Relaxed surfaces of Ga2MgSiN4 (Pmn21)

Miller indices refer to the conventional cell with roughly a = 6.4 Å, b = 5.4 Å, c = 5.1 Å. A slab's termination, or an adsorbate's site, needn't be the most stable one. Unless it was free, the lattice is the bulk crystal's, which may come from another functional.

A (101) slab (24 Ga, 12 Mg, 48 N and 12 Si atoms), relaxed in r2SCAN+rVV10 with the first 36 atoms held:
96
Lattice="8.1668 0 0 0 10.7543 0 0 0 26.2544" pbc="T T F"
Mg 0.902 0.862 11.138
Mg 4.985 4.515 11.138
Mg 0.902 6.239 11.138
Mg 4.985 9.893 11.138
N 4.518 1.058 11.726
N 0.435 4.319 11.726
N 4.518 6.435 11.726
N 0.435 9.697 11.726
Ga 6.269 1.775 12.108
Ga 2.186 3.602 12.108
Ga 6.269 7.152 12.108
Ga 2.186 8.98 12.108
N 1.941 1.764 12.68
N 6.024 3.613 12.68
N 1.941 7.141 12.68
N 6.024 8.991 12.68
Si 3.433 0.959 13.091
Si 7.516 4.418 13.091
Si 3.433 6.336 13.091
Si 7.516 9.795 13.091
N 7.211 0.729 13.475
N 3.127 4.648 13.475
N 7.211 6.106 13.475
N 3.127 10.025 13.475
Ga 0.589 1.775 14.085
Ga 4.672 3.602 14.085
Ga 0.589 7.152 14.085
Ga 4.672 8.98 14.085
N 4.17 1.764 14.452
N 0.087 3.613 14.452
N 4.17 7.141 14.452
N 0.087 8.991 14.452
Mg 5.907 0.862 15.116
Mg 1.823 4.515 15.116
Mg 5.907 6.239 15.116
Mg 1.823 9.893 15.116
Mg 7.813 4.086 7.528
Mg 3.73 6.668 7.528
N 7.512 1.764 7.691
N 3.626 4.624 7.735
N 7.709 6.131 7.735
N 3.428 8.99 7.691
Ga 1.061 1.702 8.349
Ga 5.145 9.052 8.349
Ga 5.002 3.593 8.355
Ga 0.919 7.161 8.355
N 4.993 1.798 8.734
N 0.909 8.956 8.734
N 1.114 3.589 8.787
N 5.197 7.165 8.787
Si 6.541 1.128 8.97
Si 2.457 9.626 8.97
Si 2.551 4.482 9.07
Si 6.634 6.272 9.07
N 2.189 0.618 9.4
N 6.272 10.136 9.4
N 6.309 4.565 9.456
N 2.225 6.19 9.456
Ga 3.69 1.708 10.072
Ga 7.773 9.046 10.072
Ga 7.852 3.549 10.153
Ga 3.768 7.205 10.153
N 7.325 1.735 10.487
N 3.261 3.624 10.467
N 7.344 7.131 10.467
N 3.242 9.019 10.487
N 1.366 1.029 15.698
N 5.45 9.725 15.698
N 5.39 4.274 15.767
N 1.306 6.481 15.767
Ga 3.097 1.742 16.041
Ga 7.181 9.012 16.041
Ga 7.172 3.676 16.079
Ga 3.088 7.078 16.079
N 2.776 3.583 16.645
N 6.86 7.171 16.645
N 7.058 1.783 16.675
N 2.975 8.972 16.675
Si 0.392 0.98 17.168
Si 4.279 4.341 17.179
Si 0.196 6.414 17.179
Si 4.475 9.774 17.168
N 8.048 4.735 17.449
N 3.964 6.019 17.449
N 4.155 0.711 17.486
N 0.071 10.043 17.486
Ga 5.622 1.947 17.828
Ga 1.219 3.562 17.815
Ga 5.303 7.193 17.815
Ga 1.539 8.807 17.828
N 1.178 1.82 18.455
N 4.699 3.349 18.537
N 0.615 7.405 18.537
N 5.262 8.935 18.455
Mg 3.16 1.932 18.805
Mg 7.243 8.822 18.805

A (100) slab (8 Ga, 4 Mg, 16 N and 4 Si atoms), relaxed in r2SCAN+rVV10 with the first 16 atoms held:
32
Lattice="5.0819 0 0 0 5.3772 0 0 0 25.6824" pbc="T T F"
N 3.017 0.729 10.357
Mg 0.031 0.862 10.357
N 0.782 4.319 10.357
Si 2.526 4.418 10.357
N 3.132 3.613 11.78
Ga 2.532 1.775 11.945
Ga 5.073 3.602 11.965
N 0.591 1.764 12.129
Si 5.067 0.959 13.553
N 3.323 1.058 13.553
Mg 2.572 4.515 13.553
N 0.476 4.648 13.553
N 0.591 1.764 14.977
Ga 5.073 3.602 15.141
Ga 2.532 1.775 15.161
N 3.132 3.613 15.326
N 3.325 1.026 7.169
N 0.511 4.623 7.176
Mg 2.517 4.559 7.159
Si 4.922 0.735 7.461
N 0.616 1.785 8.555
Ga 2.55 1.778 8.731
Ga 5.069 3.597 8.719
N 3.129 3.617 8.918
N 3.033 0.724 16.76
Mg 0.023 0.829 16.814
N 0.797 4.327 16.755
Si 2.54 4.421 16.773
Ga 2.376 1.884 18.17
Ga 5.008 3.38 18.18
N 3.17 3.597 18.163
N 0.604 1.729 18.555

A (113) slab (28 Ga, 14 Mg, 56 N and 14 Si atoms), relaxed in r2SCAN+rVV10 with the first 42 atoms held:
112
Lattice="8.3538 0 0 2.0298 13.3504 0 0 0 25.1205" pbc="T T F"
N 4.43 9.577 10.64
Ga 3.373 7.95 10.661
Ga 5.996 0.653 10.916
N 5.227 2.419 11.045
N 1.484 8.339 11.024
Si 8.751 6.958 11.062
N 2.225 1.593 11.178
N 7.885 0.632 11.449
Ga 5.834 6.035 11.449
Mg 5.031 13.037 11.357
N 7.144 7.467 11.508
Ga 2.103 12.113 11.695
Mg 2.907 5.142 11.859
N 4.142 6.786 11.995
N 6.968 12.833 12.047
Si 7.54 11.185 12.07
Ga 8.265 4.144 12.227
N 0.969 5.772 12.206
Ga 4.565 10.198 12.483
Si 5.29 3.153 12.628
N 6.377 4.534 12.591
N 3.795 11.964 12.611
N 9.147 11.138 12.745
Mg 1.57 9.231 12.924
Ga 2.373 2.23 13.015
N 6.453 10.178 13.015
N 3.683 3.661 13.075
Ga 6.995 8.308 13.261
Mg 7.799 1.336 13.426
N 0.681 2.981 13.561
Si 4.079 7.38 13.636
N 3.507 9.028 13.614
Ga 4.804 0.339 13.794
N 5.862 1.967 13.772
Ga 1.103 6.393 14.049
N 2.916 0.729 14.157
N 8.688 8.159 14.177
Si 3.859 12.698 14.195
N 5.686 7.333 14.311
Mg 6.462 5.426 14.49
N 2.992 6.372 14.582
Ga 9.296 11.775 14.582
Mg 3.024 3.5 7.156
N 4.218 5.044 7.212
N 6.917 10.889 7.333
N 1.084 3.82 7.471
Si 7.519 9.413 7.683
Ga 8.268 2.487 7.767
N 6.432 2.545 7.921
N 3.806 10.106 7.868
Ga 4.545 8.471 7.977
N 6.408 8.15 8.13
N 9.067 9.059 8.097
Si 5.342 1.384 8.255
N 3.685 1.76 8.271
Mg 1.624 7.347 8.267
Ga 2.417 0.41 8.64
N 0.641 0.98 8.821
Si 4.121 5.487 8.816
Ga 6.971 6.485 8.755
Mg 9.777 12.705 8.787
N 3.526 7.141 8.897
Ga 6.761 11.697 8.996
N 7.847 13.328 9.042
Ga 1.155 4.453 9.27
N 8.705 6.217 9.439
Si 3.842 10.752 9.426
N 4.928 12.177 9.476
N 5.7 5.428 9.609
Mg 6.451 3.555 9.782
Ga 9.315 9.828 9.841
N 3.028 4.5 9.875
N 2.245 11.277 9.931
Ga 3.513 2.686 10.205
N 8.402 3.285 10.436
Mg 6.368 9.01 10.405
N 7.609 10.613 10.413
Si 0.596 1.642 10.517
N 2.246 13.181 14.619
Ga 3.473 4.517 14.831
Mg 6.396 10.88 14.909
N 8.379 5.221 15.144
N 7.586 12.461 15.07
Si 0.539 3.551 15.224
N 4.455 11.511 15.313
Ga 3.448 9.88 15.4
Ga 5.97 2.5 15.707
N 5.189 4.297 15.725
N 9.893 10.224 15.734
Si 8.806 8.818 15.807
N 2.165 3.576 15.897
N 7.826 2.512 16.068
Ga 5.903 7.861 16.145
Mg 2.94 1.728 16.203
N 7.165 9.34 16.17
Ga 8.328 0.711 16.528
N 4.85 1.269 16.621
Si 7.501 13.034 16.76
N 4.439 8.982 16.886
Ga 8.348 6.094 16.968
N 9.377 7.719 16.956
Ga 4.646 12.507 17.01
Si 5.124 5.318 17.077
N 6.437 6.356 17.218
Mg 3.001 7.465 17.179
N 1.66 0.606 17.327
Ga 5.965 10.125 17.407
N 9.065 12.947 17.404
Ga 2.039 4.714 17.47
Mg 9.66 11.132 17.504
N 6.322 11.923 17.605
N 3.665 5.635 17.785

A (012) slab (20 Ga, 10 Mg, 40 N and 10 Si atoms), relaxed in r2SCAN+rVV10 with the first 29 atoms held:
80
Lattice="6.3931 0 0 0 11.8946 0 0 0 25.8068" pbc="T T F"
N 0 0.63 10.965
Ga 1.588 11.372 10.974
Ga 4.805 11.372 10.974
N 3.197 0.463 11.382
N 1.773 5.691 11.512
N 4.62 5.691 11.512
Ga 1.608 3.772 11.755
Ga 4.785 3.772 11.755
Si 0 8.979 12.097
Mg 3.197 8.911 12.18
N 1.424 9.966 12.302
N 4.969 9.966 12.302
N 3.197 3.034 12.639
N 0 3.462 12.776
Si 3.197 1.298 12.917
Mg 0 1.405 12.917
Ga 1.588 6.51 13.271
Ga 4.805 6.51 13.271
N 0 7.663 13.262
N 3.197 7.496 13.68
N 1.773 0.829 13.809
N 4.62 0.829 13.809
Ga 1.608 10.805 14.052
Ga 4.785 10.805 14.052
Si 0 4.118 14.395
Mg 3.197 4.049 14.478
N 1.424 5.104 14.599
N 4.969 5.104 14.599
N 3.197 10.066 14.937
Ga 1.715 2.041 7.528
Mg 3.205 6.887 7.725
N 1.455 7.743 7.712
N 4.959 7.735 7.731
Si 0.014 6.976 7.847
N 3.159 0.916 8.029
N 0.095 1.358 8.146
Mg 6.336 11.326 8.366
Ga 1.668 4.252 8.554
N 0.058 5.405 8.561
Si 3.14 11.287 8.594
Ga 4.885 4.46 8.963
N 3.218 5.324 9.048
N 1.719 10.538 9.139
N 4.583 10.564 9.137
Ga 1.606 8.639 9.418
Ga 4.768 8.651 9.419
Si 0.037 1.933 9.743
Mg 3.246 1.916 9.907
N 1.445 2.949 10.019
N 5 2.934 10.004
N 3.189 7.902 10.305
N 6.382 8.347 10.443
Si 3.183 6.172 10.635
Mg 0.023 6.32 10.75
N 6.38 10.472 15.035
Si 3.205 8.319 15.221
Mg 0.012 8.404 15.275
Ga 4.835 1.673 15.52
N 6.39 2.795 15.541
Ga 1.568 1.654 15.654
N 3.23 2.575 15.951
N 1.792 7.831 16.08
N 4.627 7.837 16.073
Ga 1.604 5.912 16.434
Ga 4.841 5.931 16.455
Si 0.061 11.087 16.699
N 1.419 0.196 16.833
N 4.979 0.161 16.896
Mg 3.143 11.088 16.911
N 3.22 5.126 17.088
N 0.032 5.75 17.407
Si 3.21 3.452 17.487
Ga 1.672 8.822 17.733
Ga 4.753 8.842 17.712
Mg 0.024 3.786 17.751
N 0.02 9.713 17.756
N 1.757 2.919 18.211
Ga 4.91 1.345 18.268
N 3.214 9.59 18.322
N 4.648 3.065 18.431

A (210) slab (16 Ga, 8 Mg, 32 N and 8 Si atoms), relaxed in r2SCAN+rVV10:
64
Lattice="5.0819 0 0 0 12.5111 0 0 0 23.8082" pbc="T T F"
N 0.602 10.316 7.145
N 0.773 6.966 7.278
Mg 2.527 0.841 7.4
N 0.532 0.995 7.457
N 0.605 3.853 7.494
Ga 2.417 3.958 7.623
Ga 2.343 10.202 7.562
Si 2.345 7.05 7.657
Mg 0.001 8.653 8.05
N 3.169 5.628 8.085
Ga 0.047 11.811 8.136
Si 0.033 2.394 8.245
Ga 0.017 5.515 8.182
N 3.052 8.499 8.161
N 3.344 2.501 8.31
N 3.18 11.697 8.403
N 0.596 2.429 9.934
N 0.813 11.603 10
Ga 2.528 2.302 10.108
N 0.479 5.622 10.148
Ga 2.527 8.622 10.129
Si 2.541 11.69 10.053
Mg 2.578 5.499 10.174
N 0.597 8.498 10.164
N 3.048 0.623 10.911
Mg 0.054 0.72 10.944
N 3.161 10.269 10.862
Ga 0.006 3.914 10.977
Si 0.001 7.087 10.989
Ga 0.022 10.172 10.973
N 3.336 7.159 11.062
N 3.145 3.812 11.17
N 0.604 7.066 12.638
N 0.795 3.718 12.746
Ga 2.563 0.706 12.835
Si 2.542 3.791 12.819
Ga 2.547 6.964 12.831
N 0.62 0.608 12.946
Mg 2.595 10.158 12.865
N 0.507 10.255 12.897
N 3.138 2.38 13.644
Mg 0.037 5.379 13.634
Ga 5.068 2.256 13.679
N 3.02 5.255 13.66
Ga 5.068 8.576 13.7
Si 0 11.699 13.755
N 3.354 11.786 13.808
N 3.137 8.448 13.874
N 0.639 11.692 15.405
N 0.803 8.377 15.499
N 0.511 2.379 15.647
Ga 2.558 5.363 15.626
Si 2.574 8.484 15.563
N 0.628 5.25 15.723
Ga 2.588 11.577 15.673
Mg 2.542 2.225 15.759
Ga 4.884 0.676 16.246
Si 4.886 3.827 16.151
Ga 4.958 6.92 16.186
N 3.146 7.024 16.314
N 3.073 9.882 16.351
Mg 5.068 10.037 16.408
N 3.314 3.911 16.531
N 3.143 0.562 16.663

A (112) slab (20 Ga, 10 Mg, 40 N and 10 Si atoms), relaxed in r2SCAN+rVV10 with the first 29 atoms held:
80
Lattice="8.3538 0 0 -1.4314 9.6727 0 0 0 24.9568" pbc="T T F"
Ga 3.534 2.806 10.742
N 1.484 8.647 10.692
N 0.046 3.574 10.973
Si 0.398 7.29 10.953
Si 0.617 1.952 11.263
N 7.144 7.864 11.311
Ga 5.834 6.442 11.484
N 5.227 2.808 11.671
Ga 5.996 1.045 11.83
N 2.225 2.014 11.936
N 4.142 7.271 11.901
Mg 2.907 5.626 12.034
N 0.969 6.304 12.274
Mg 3.001 0.162 12.422
N 7.885 1.11 12.359
Ga -0.088 4.702 12.558
N 6.377 5.145 12.854
Ga 6.995 8.978 12.904
N 4.938 0.073 13.135
Si 5.29 3.788 13.115
Si 4.079 8.123 13.425
N 3.683 4.363 13.473
Ga 2.373 2.94 13.646
N 0.334 8.979 13.833
Ga 1.103 7.216 13.992
N 0.681 3.77 14.063
N 5.686 8.186 14.098
Mg 7.799 2.125 14.196
N 5.862 2.803 14.436
Ga 6.058 4.237 7.463
N 4.234 4.593 7.584
N 2.029 9.119 7.734
N 3.269 9.514 7.65
Mg 2.918 3.168 7.77
Ga 4.657 8.032 7.801
N 1.014 3.619 7.92
N 6.446 8.044 8.014
Mg 1.619 7.132 8.121
Ga -0.066 2.26 8.418
N 6.397 2.404 8.405
Ga 6.972 6.284 8.513
Si 5.248 1.181 8.831
N 3.482 6.991 8.853
N 3.694 1.805 9.146
Si 4.095 5.376 9.095
Ga 2.469 0.349 9.329
N 0.338 6.332 9.458
Ga 1.108 4.532 9.605
N 0.712 1.055 9.714
N 5.684 5.484 9.825
Mg 6.421 9.09 9.798
N 5.856 0.124 10.072
N 2.981 4.602 10.208
Mg 6.458 3.678 10.322
Ga 3.364 8.176 10.427
N 2.993 7.284 14.519
Mg 6.476 6.311 14.569
Ga 4.782 1.205 14.713
N 2.919 1.638 15.029
Ga 3.464 5.464 15.127
Si 1.878 0.257 15.32
N 0.065 6.216 15.301
N 0.24 0.841 15.642
Si 0.671 4.595 15.623
Ga 5.858 9.067 15.821
N 5.241 5.47 15.975
N 5.567 0.196 16.228
Ga 6.003 3.767 16.22
N 2.234 4.588 16.233
Mg 2.833 8.224 16.53
N -0.463 3.757 16.65
N 0.987 8.964 16.604
Mg 3.107 2.905 16.712
Ga -0.139 7.524 16.682
Ga -0.281 1.973 17.087
N 6.436 7.761 17.121
Si 5.139 6.675 17.193
Si 5.814 1.344 17.444
N 4.923 2.712 17.468
N 3.723 7.072 17.862

A (012) slab (20 Ga, 10 Mg, 40 N and 10 Si atoms), relaxed in r2SCAN+rVV10 with the first 29 atoms held:
80
Lattice="6.3931 0 0 0 11.8946 0 0 0 25.4692" pbc="T T F"
Ga 1.608 1.601 10.87
Ga 4.785 1.601 10.87
Si 0 6.808 11.213
Mg 3.197 6.74 11.296
N 1.424 7.795 11.417
N 4.969 7.795 11.417
N 3.197 0.862 11.755
N 0 1.291 11.891
Si 3.197 11.021 12.032
Mg 0 11.129 12.032
Ga 1.588 4.339 12.387
Ga 4.805 4.339 12.387
N 0 5.491 12.378
N 3.197 5.325 12.795
N 1.773 10.553 12.924
N 4.62 10.553 12.924
Ga 1.608 8.634 13.167
Ga 4.785 8.634 13.167
Si 0 1.946 13.51
Mg 3.197 1.878 13.593
N 1.424 2.933 13.714
N 4.969 2.933 13.714
N 3.197 7.895 14.052
N 0 8.323 14.188
Si 3.197 6.159 14.33
Mg 0 6.267 14.329
N 0 0.63 14.675
Ga 1.588 11.372 14.684
Ga 4.805 11.372 14.684
N 3.197 10.601 7.1
N 0 11.203 7.203
Mg 0 9.287 7.419
Si 3.197 9.1 7.674
N 0 3.35 7.762
Ga 1.5 2.331 7.989
Ga 4.893 2.331 7.989
N 3.197 3.113 8.172
N 1.737 8.332 8.202
N 4.657 8.332 8.202
Ga 1.647 6.584 8.799
Ga 4.746 6.584 8.799
Si 0 11.733 8.801
Mg 3.197 11.675 8.788
N 1.436 0.785 9.121
N 4.957 0.785 9.121
N 3.197 5.717 9.399
N 0 6.139 9.56
Si 3.197 3.928 9.689
Mg 0 4.082 9.692
N 0 10.367 10.033
Ga 1.561 9.276 10.148
Ga 4.832 9.276 10.148
N 3.197 10.204 10.439
N 1.77 3.546 10.591
N 4.623 3.546 10.591
N 3.197 0.44 15.026
N 1.77 5.675 15.181
N 4.623 5.675 15.181
Ga 1.649 3.776 15.477
Ga 4.744 3.776 15.477
Si 0 8.906 15.846
Mg 3.197 8.932 15.92
N 1.419 9.938 15.999
N 4.974 9.938 15.999
N 3.197 2.97 16.33
N 0 3.437 16.432
Si 3.197 1.213 16.634
Mg 0 1.457 16.712
N 0 7.569 16.897
Ga 1.603 6.556 17.103
Ga 4.79 6.556 17.103
N 3.197 7.478 17.239
N 1.767 0.79 17.469
N 4.626 0.79 17.469
Ga 1.205 10.96 17.651
Ga 5.188 10.96 17.651
Si 0 4.414 17.829
Mg 3.197 4.042 18.138
N 1.472 5.003 18.246
N 4.921 5.003 18.246

A (013) slab (28 Ga, 14 Mg, 56 N and 14 Si atoms), relaxed in r2SCAN+rVV10 with the first 40 atoms held:
112
Lattice="6.3931 0 0 0 16.913 0 0 0 25.6495" pbc="T T F"
N 0 0.211 10.798
Si 3.197 5.736 11.207
Mg 0 5.843 11.221
N 3.197 7.494 11.168
N 3.197 16.903 11.189
N 0 7.9 11.361
Si 0 13.458 11.438
Mg 3.197 13.379 11.511
N 1.424 14.408 11.775
N 4.969 14.408 11.775
Ga 1.608 3.217 12.007
Ga 4.785 3.217 12.007
N 1.773 5.151 12.027
N 4.62 5.151 12.027
Ga 1.588 10.852 12.266
Ga 4.805 10.852 12.266
N 0 11.995 12.413
Si 3.197 0.608 12.822
Mg 0 0.714 12.837
N 3.197 2.365 12.783
N 3.197 11.774 12.804
N 0 2.771 12.977
Si 0 8.329 13.054
Mg 3.197 8.25 13.127
N 1.424 9.279 13.39
N 4.969 9.279 13.39
N 1.773 0.022 13.642
N 4.62 0.022 13.642
Ga 1.608 15.001 13.623
Ga 4.785 15.001 13.623
Ga 1.588 5.724 13.881
Ga 4.805 5.724 13.881
N 0 6.867 14.029
N 3.197 6.645 14.42
Si 3.197 12.392 14.438
N 3.197 14.15 14.399
Mg 0 12.499 14.453
N 0 14.555 14.592
Mg 3.197 3.122 14.742
Si 0 3.201 14.669
Ga 2.027 1.933 7.48
N 6.389 10.447 7.545
N 2.832 3.62 7.581
Ga 1.487 9.452 7.7
Ga 4.87 9.493 7.686
N 3.364 0.727 7.913
N 3.173 10.136 7.952
N 0.32 1.391 8.064
Mg 6.328 16.365 8.129
Si 3.221 16.089 8.325
Mg 3.17 6.705 8.361
N 4.927 7.69 8.416
Si 6.344 6.784 8.459
N 1.398 7.654 8.45
Ga 4.829 13.404 8.506
N 1.728 15.367 8.71
Ga 4.444 3.964 8.82
N 4.651 15.348 8.813
N 6.29 5.172 8.887
Ga 1.64 4.198 8.994
Ga 1.656 13.532 9.064
Si 3.18 10.856 9.543
N 3.209 12.603 9.512
N 3.181 5.199 9.606
Mg 6.376 11.038 9.574
Si 0.072 1.744 9.732
N 6.387 13.039 9.727
Mg 3.26 1.596 9.913
N 4.995 2.628 10.099
N 1.471 2.664 10.19
N 1.749 10.273 10.349
N 4.616 10.277 10.348
Ga 1.628 8.372 10.492
Ga 4.757 8.377 10.49
Ga 4.828 15.971 10.718
Ga 1.558 16.024 10.754
N 1.435 4.121 14.954
N 4.965 4.128 14.97
N 1.774 11.809 15.223
N 4.627 11.803 15.213
Ga 1.656 9.893 15.285
Ga 4.755 9.886 15.287
Ga 1.55 0.524 15.542
Ga 4.836 0.563 15.46
N 6.386 1.706 15.656
N 3.192 1.46 16
N 3.204 8.985 16.002
Si 3.208 7.207 16.086
Mg 0.013 7.337 16.197
N 0.013 9.379 16.158
Si 0.062 14.923 16.339
Mg 3.08 14.855 16.342
N 4.931 15.85 16.529
N 1.401 15.945 16.629
N 1.778 6.625 16.794
N 4.639 6.654 16.816
Ga 1.61 4.761 16.928
Ga 4.854 4.807 16.965
N 0.019 13.461 17.205
Ga 4.8 12.446 17.258
Ga 1.632 12.454 17.332
Si 3.506 2.239 17.481
N 3.216 3.847 17.54
N 3.232 13.366 17.591
Mg 6.296 2.154 17.747
N 0.039 4.09 17.701
Si 0.014 10.196 17.66
Mg 3.211 9.802 17.941
N 4.937 10.733 18.143
N 1.482 10.726 18.164
Ga 4.437 16.507 18.163
N 4.519 1.382 18.531

A (001) slab (12 Ga, 6 Mg, 24 N and 6 Si atoms), relaxed in r2SCAN+rVV10 with the first 24 atoms held:
48
Lattice="5.3772 0 0 0 6.3931 0 0 0 29.3749" pbc="T T F"
Si 4.418 0 11.445
Ga 1.775 1.588 11.451
Mg 4.515 3.197 11.491
Ga 1.775 4.805 11.451
N 0.729 0 11.936
N 3.613 1.424 12.051
N 3.613 4.969 12.051
N 1.058 3.197 12.242
Mg 0.862 0 14.032
Ga 3.602 1.608 13.992
Si 0.959 3.197 13.986
Ga 3.602 4.785 13.992
N 4.648 3.197 14.477
N 1.764 1.773 14.592
N 1.764 4.62 14.592
N 4.319 0 14.783
Si 4.418 0 16.527
Ga 1.775 1.588 16.533
Ga 1.775 4.805 16.533
Mg 4.515 3.197 16.573
N 0.729 0 17.017
N 3.613 1.424 17.133
N 3.613 4.969 17.133
N 1.058 3.197 17.324
N 2.589 3.197 7.695
Ga 3.583 1.799 8.794
Ga 3.583 4.594 8.794
Si 1.265 3.197 8.901
Mg 0.874 0 9.186
N 4.893 3.197 9.288
N 4.28 0 9.551
N 1.805 1.701 9.6
N 1.805 4.692 9.6
Mg 0.852 0 19.111
Ga 3.632 1.603 19.076
Si 0.956 3.197 19.071
Ga 3.632 4.79 19.076
N 4.661 3.197 19.56
N 1.767 1.789 19.687
N 1.767 4.604 19.687
N 4.336 0 19.825
Si 4.438 0 21.626
Ga 1.951 1.361 21.572
Mg 4.362 3.197 21.639
Ga 1.951 5.032 21.572
N 0.759 0 22.015
N 3.677 1.445 22.145
N 3.677 4.948 22.145

A (103) slab (28 Ga, 14 Mg, 56 N and 14 Si atoms), relaxed in r2SCAN+rVV10 with the first 42 atoms held:
112
Lattice="5.3772 0 0 0 19.8411 0 0 0 25.496" pbc="T T F"
N 4.319 5.98 10.787
Si 0.959 9.274 10.835
N 1.058 15.9 10.787
Si 4.418 19.194 10.835
N 1.764 7.742 11.057
N 3.613 17.663 11.057
Ga 1.775 0.887 11.248
Ga 3.602 10.807 11.248
N 4.648 9.148 11.31
N 0.729 19.068 11.31
Mg 4.515 2.431 11.698
Mg 0.862 12.352 11.698
N 3.613 0.574 11.786
N 1.764 10.495 11.786
Ga 1.775 3.996 12.072
Ga 3.602 13.917 12.072
N 1.058 2.239 12.425
N 4.319 12.159 12.425
Si 4.418 5.533 12.473
Si 0.959 15.453 12.473
N 3.613 4.001 12.694
N 1.764 13.922 12.694
N 0.729 5.407 12.947
Ga 1.775 7.066 12.886
N 4.648 15.328 12.947
Ga 3.602 16.987 12.886
Mg 4.515 8.611 13.336
Mg 0.862 18.532 13.336
N 3.613 6.754 13.424
N 1.764 16.674 13.424
Ga 3.602 0.255 13.71
Ga 1.775 10.176 13.71
Si 0.959 1.792 14.11
N 1.058 8.419 14.062
Si 4.418 11.713 14.11
N 4.319 18.339 14.062
N 1.764 0.261 14.332
N 3.613 10.181 14.332
Ga 3.602 3.326 14.523
Ga 1.775 13.246 14.523
N 4.648 1.666 14.585
N 0.729 11.587 14.585
N 1.139 3.4 7.449
Ga 1.705 5.093 7.433
N 4.238 13.321 7.449
Ga 3.672 15.013 7.433
N 3.532 5.372 7.797
Ga 1.776 8.433 7.775
N 1.845 15.292 7.797
Ga 3.601 18.354 7.775
Si 4.42 6.741 7.944
Si 0.957 16.662 7.944
N 0.731 6.713 7.989
N 4.646 16.633 7.989
Mg 0.837 0.013 8.42
Mg 4.54 9.934 8.42
N 3.633 8.133 8.473
N 1.744 18.054 8.473
Ga 3.569 1.554 9.058
Si 0.962 3.085 9.076
N 1.057 9.736 9.113
Ga 1.808 11.475 9.058
Si 4.416 13.006 9.076
N 4.32 19.657 9.113
N 1.732 1.521 9.398
N 3.645 11.441 9.398
Ga 3.604 4.581 9.603
Ga 1.773 14.501 9.603
N 4.651 2.95 9.658
N 0.727 12.871 9.658
N 1.762 4.279 10.123
N 3.615 14.199 10.123
Mg 0.896 6.136 10.164
Mg 4.481 16.057 10.164
Ga 3.595 7.75 10.5
Ga 1.782 17.671 10.5
N 1.758 3.022 15.018
Mg 0.849 4.84 14.989
N 3.619 12.943 15.018
Mg 4.528 14.76 14.989
Ga 3.634 6.449 15.341
Ga 1.743 16.37 15.341
N 4.312 4.712 15.637
N 1.065 14.632 15.637
Si 1 7.992 15.816
Si 4.377 17.912 15.816
N 1.763 6.424 15.95
N 3.614 16.345 15.95
Ga 3.667 9.62 16.143
Ga 1.71 19.54 16.143
N 4.668 7.898 16.193
N 0.709 17.818 16.193
N 1.943 9.04 16.829
N 3.434 18.961 16.829
Mg 4.32 1.024 16.99
Mg 1.057 10.945 16.99
Ga 1.643 2.643 17.071
Ga 3.734 12.563 17.071
N 0.912 0.947 17.253
N 4.465 10.868 17.253
Si 4.321 4.332 17.384
Si 1.056 14.252 17.384
N 3.484 2.833 17.46
N 1.893 12.754 17.46
Ga 1.802 5.424 17.646
Ga 3.575 15.344 17.646
N 0.593 4.101 17.801
Mg 3.413 7.65 17.806
N 4.784 14.021 17.801
Mg 1.964 17.571 17.806
N 3.535 5.672 18.197
N 1.842 15.592 18.197

A (011) slab (12 Ga, 6 Mg, 24 N and 6 Si atoms), relaxed in r2SCAN+rVV10 with the first 19 atoms held:
48
Lattice="6.3931 0 0 0 7.3986 0 0 0 25.4002" pbc="T T F"
Ga 1.608 4.775 10.853
Ga 4.785 4.775 10.853
N 0 1.542 11.078
Ga 1.588 0.45 11.445
Ga 4.805 0.45 11.445
N 3.197 1.514 11.527
N 3.197 4.347 11.924
N 0 4.797 11.92
Si 3.197 2.783 12.726
Mg 0 2.885 12.693
N 1.424 6.924 13.144
N 4.969 6.924 13.144
Si 0 5.923 13.256
Mg 3.197 5.883 13.356
N 1.773 2.615 13.72
N 4.62 2.615 13.72
Ga 1.608 0.867 14.547
Ga 4.785 0.867 14.547
N 0 5.033 14.772
N 6.383 5.423 7.373
Ga 1.666 1.19 7.679
Ga 4.878 4.569 7.916
N 3.198 5.352 7.897
Ga 1.497 4.636 7.981
N 6.381 1.403 8.149
N 3.277 0.837 8.281
Mg 6.235 6.887 8.836
Si 3.19 6.674 9.021
Si 0.015 2.435 9.542
N 1.476 3.394 9.469
N 4.996 3.436 9.474
Mg 3.284 2.389 9.651
N 1.72 6.513 9.997
N 4.599 6.52 10.044
Ga 4.743 4.071 14.933
Ga 1.585 3.894 15.214
N 3.144 4.998 15.29
N 3.25 0.436 15.489
N 6.346 0.884 15.618
Si 3.153 6.369 16.494
Mg 0.162 6.432 16.636
Si 6.325 2.14 16.739
N 1.346 2.966 16.911
N 4.768 2.628 17.247
Mg 2.752 1.435 17.253
N 4.683 6.064 17.374
N 1.898 6.802 17.493
Ga 4.649 4.355 17.751
